Relaxed crystal structures

Zn2GeO3 (P4/nmm), relaxed in r2SCAN:
{"group": "P4/nmm", "origin": 2, "cell": {"a": 3.972, "c": 9.352}, "sites": [["Zn", "2a", 0.75, 0.25, 0], ["Zn", "2c", 0.25, 0.25, 0.2454], ["Ge", "2c", 0.25, 0.25, 0.629], ["O", "2c", 0.25, 0.25, 0.0266], ["O", "4f", 0.75, 0.25, 0.2784]]}

Zn2GeO3 (P-1), relaxed in r2SCAN:
{"group": "P-1", "cell": {"a": 5.285, "b": 5.331, "c": 7.153, "alpha": 109.88, "beta": 82.49, "gamma": 119.66}, "sites": [["Ge", "2i", 0.824, 0.1059, 0.3248], ["Zn", "2i", 0.1651, 0.766, 0.3127], ["Zn", "2i", 0.4786, 0.3271, 0.1235], ["O", "2i", 0.1342, 0.0585, 0.2243], ["O", "2i", 0.8288, 0.3613, 0.2096], ["O", "2i", 0.5162, 0.7442, 0.1732]]}

MgZnGeO3 (P-1), relaxed in r2SCAN:
{"group": "P-1", "cell": {"a": 5.368, "b": 5.482, "c": 6.55, "alpha": 107.63, "beta": 85.6, "gamma": 119.14}, "sites": [["Ge", "2i", 0.8406, 0.148, 0.3409], ["Mg", "2i", 0.1734, 0.7503, 0.191], ["Zn", "2i", 0.4869, 0.3763, 0.1623], ["O", "2i", 0.1605, 0.114, 0.2653], ["O", "2i", 0.8431, 0.3493, 0.1484], ["O", "2i", 0.5565, 0.7674, 0.1728]]}

Zn2GeO3 (P212121), relaxed in r2SCAN:
{"group": "P2_12_12_1", "cell": {"a": 5.604, "b": 11.151, "c": 5.104}, "sites": [["Ge", "4a", 0.0749, 0.1556, 0.8159], ["Zn", "4a", 0.4085, 0.1543, 0.3207], ["Zn", "4a", 0.9241, -0.0017, 0.3237], ["O", "4a", 0.0972, 0.1282, 0.1597], ["O", "4a", 0.3699, 0.1276, 0.695], ["O", "4a", 0.9175, 0.0109, 0.7155]]}

Zn2GeO3 (C2/c), relaxed in r2SCAN:
{"group": "C2/c", "cell": {"a": 9.257, "b": 5.234, "c": 13.487, "beta": 91.72}, "sites": [["Ge", "8f", 0.4112, 0.2794, 0.4119], ["Zn", "8f", 0.0849, 0.2774, 0.4084], ["Zn", "8f", 0.242, 0.776, 0.3102], ["O", "8f", 0.4139, 0.5942, 0.3586], ["O", "8f", 0.0684, 0.629, 0.3622], ["O", "8f", 0.2585, 0.1503, 0.3329]]}

Zn2GeO3 (Fm-3c), relaxed in r2SCAN:
{"group": "Fm-3c", "cell": {"a": 13.566}, "sites": [["Zn", "64g", 0.1367, 0.1367, 0.1367], ["Ge", "8a", 0.25, 0.25, 0.25], ["Ge", "24c", 0.25, 0, 0], ["O", "96i", 0, 0.1099, 0.182]]}

Zn2GeO3 (Pma2), relaxed in r2SCAN:
{"group": "Pma2", "cell": {"a": 6.706, "b": 6.771, "c": 7.273}, "sites": [["Ge", "4d", 0.4297, 0.1618, 0.5], ["O", "4d", 0.5112, 0.2446, 0.2788], ["O", "4d", 0.4994, 0.2827, 0.708], ["O", "2c", 0.25, 0.0043, -0.024], ["O", "2c", 0.25, 0.5088, 1.0099], ["Zn", "2a", 0, 0, 0.119], ["Zn", "2b", 0, 0.5, 0.1582], ["Zn", "2c", 0.25, 0.2736, 0.86], ["Zn", "2c", 0.25, 0.7407, 0.8436]]}

Zn2GeO3 (P21/c), relaxed in r2SCAN:
{"group": "P2_1/n", "cell": {"a": 5.32, "b": 7.867, "c": 7.71, "beta": 89.94}, "sites": [["Ge", "4e", 0.7989, 0.82, 0.9979], ["Zn", "4e", 0.2878, 0.9408, 0.1879], ["Zn", "4e", 0.792, 0.8971, 0.4227], ["O", "4e", 0.0998, 0.7499, 0.0759], ["O", "4e", 0.6366, 0.8616, 0.2009], ["O", "4e", 0.17, 0.8895, 0.4331]]}

Zn2GeO3 (P21/c), relaxed in r2SCAN:
{"group": "P2_1/n", "cell": {"a": 5.251, "b": 8.164, "c": 7.633, "beta": 90.82}, "sites": [["Zn", "4e", 0.7993, 0.8195, 0.993], ["Ge", "4e", 0.2906, 0.9426, 0.1852], ["Zn", "4e", 0.7965, 0.8936, 0.4311], ["O", "4e", 0.1409, 0.7684, 0.0791], ["O", "4e", 0.6149, 0.873, 0.2122], ["O", "4e", 0.1786, 0.904, 0.4128]]}

Zn2GeO3 (Pna21), relaxed in r2SCAN:
{"group": "Pna2_1", "cell": {"a": 8.243, "b": 7.563, "c": 5.222}, "sites": [["Zn", "4a", 0.8147, 0.9945, 0.799], ["Ge", "4a", 0.9423, 0.1851, 0.2961], ["Zn", "4a", 0.8964, 0.436, 0.7969], ["O", "4a", 0.7714, 0.0817, 0.1442], ["O", "4a", 0.865, 0.2163, 0.6162], ["O", "4a", 0.9089, 0.4181, 0.1766]]}

Zn2GeO3 (P21/c), relaxed in r2SCAN:
{"group": "P2_1/c", "cell": {"a": 6.595, "b": 5.186, "c": 9.775, "beta": 106.64}, "sites": [["Zn", "4e", 0.0543, 0.7969, 0.1768], ["Ge", "4e", 0.1902, 0.3246, 0.059], ["Zn", "4e", 0.5269, 0.8591, 0.1423], ["O", "4e", 0.1388, 0.157, 0.2155], ["O", "4e", 0.3144, 0.5998, 0.1774], ["O", "4e", 0.431, 0.1949, 0.0471]]}

CdZnGeO3 (P21/c), relaxed in r2SCAN:
{"group": "P2_1/c", "cell": {"a": 7.109, "b": 5.401, "c": 9.475, "beta": 102.76}, "sites": [["Zn", "4e", 0.0309, 0.7726, 0.1637], ["Ge", "4e", 0.1882, 0.2823, 0.0699], ["Cd", "4e", 0.5105, 0.8022, 0.1472], ["O", "4e", 0.1372, 0.1025, 0.2223], ["O", "4e", 0.2602, 0.5658, 0.1731], ["O", "4e", 0.4324, 0.1904, 0.078]]}

Zn2GeO3 (R3c), relaxed in r2SCAN:
{"group": "R3c", "cell": {"a": 5.313, "c": 23.905}, "sites": [["Ge", "6a", 0, 0, 0.049], ["Zn", "6a", 0, 0, 0.9482], ["Zn", "6a", 0, 0, 0.248], ["O", "18b", 0.3399, 0.976, 0.2495]]}

Zn2GeO3 (P-1), relaxed in r2SCAN:
{"group": "P-1", "cell": {"a": 5.312, "b": 5.307, "c": 13.638, "alpha": 96.42, "beta": 79.6, "gamma": 119.65}, "sites": [["Ge", "2i", 0.7344, 0.9536, 0.1622], ["Zn", "2i", 0.0716, 0.6254, 0.1562], ["Zn", "2i", 0.4422, 0.2686, 0.0611], ["O", "2i", 0.066, 0.9509, 0.105], ["O", "2i", 0.7598, 0.2636, 0.109], ["O", "2i", 0.461, 0.6625, 0.088], ["Ge", "2i", 0.9797, 0.3664, 0.6618], ["Zn", "2i", 0.3256, 0.0417, 0.655], ["Zn", "2i", 0.7092, 0.7095, 0.5603], ["O", "2i", 0.0045, 0.6792, 0.6118], ["O", "2i", 0.702, 0.0668, 0.5995], ["O", "2i", 0.3065, 0.3542, 0.5888]]}

Zn2GeO3 (C2/c), relaxed in r2SCAN:
{"group": "C2/c", "cell": {"a": 5.345, "b": 9.28, "c": 13.742, "beta": 103.72}, "sites": [["Ge", "8f", 0.9285, 0.9757, 0.1551], ["Zn", "8f", 0.9309, 0.3089, 0.1635], ["Zn", "8f", 0.3739, 0.1348, 0.0636], ["O", "8f", 0.2011, 0.9731, 0.1035], ["O", "8f", 0.7428, 0.1286, 0.106], ["O", "8f", 0.2322, 0.3299, 0.0879]]}

Zn2GeO3 (P21), relaxed in r2SCAN:
{"group": "P2_1", "cell": {"a": 5.609, "b": 5.103, "c": 11.345, "beta": 90.17}, "sites": [["Zn", "2a", 0.0689, 0, 0.4286], ["Zn", "2a", 0.0765, 0.0156, 0.7234], ["Zn", "2a", 0.4191, 0.5072, 0.4322], ["Zn", "2a", 0.4255, 0.1105, 0.0818], ["Ge", "2a", 0.0793, 0.6004, 0.0832], ["Ge", "2a", 0.4281, 0.5111, 0.7231], ["O", "2a", 0.0893, 0.6162, 0.4253], ["O", "2a", 0.1134, 0.9405, 0.0297], ["O", "2a", 0.1368, 0.6426, 0.6931], ["O", "2a", 0.361, 0.4724, 0.0392], ["O", "2a", 0.3862, 0.1734, 0.6848], ["O", "2a", 0.4133, 0.1162, 0.4158]]}

Zn3GeO4 (P212121), relaxed in r2SCAN:
{"group": "P2_12_12_1", "cell": {"a": 5.648, "b": 5.153, "c": 14.359}, "sites": [["Zn", "4a", 0.0723, 0.9297, 0.1953], ["Zn", "4a", 0.0829, 0.9445, 0.426], ["Zn", "4a", 0.4158, 0.4391, 0.1966], ["Ge", "4a", 0.4225, 0.4444, 0.4242], ["O", "4a", 0.0888, 0.5494, 0.1899], ["O", "4a", 0.1364, 0.5775, 0.3981], ["O", "4a", 0.3854, 0.1101, 0.3931], ["O", "4a", 0.4134, 0.0505, 0.184]]}
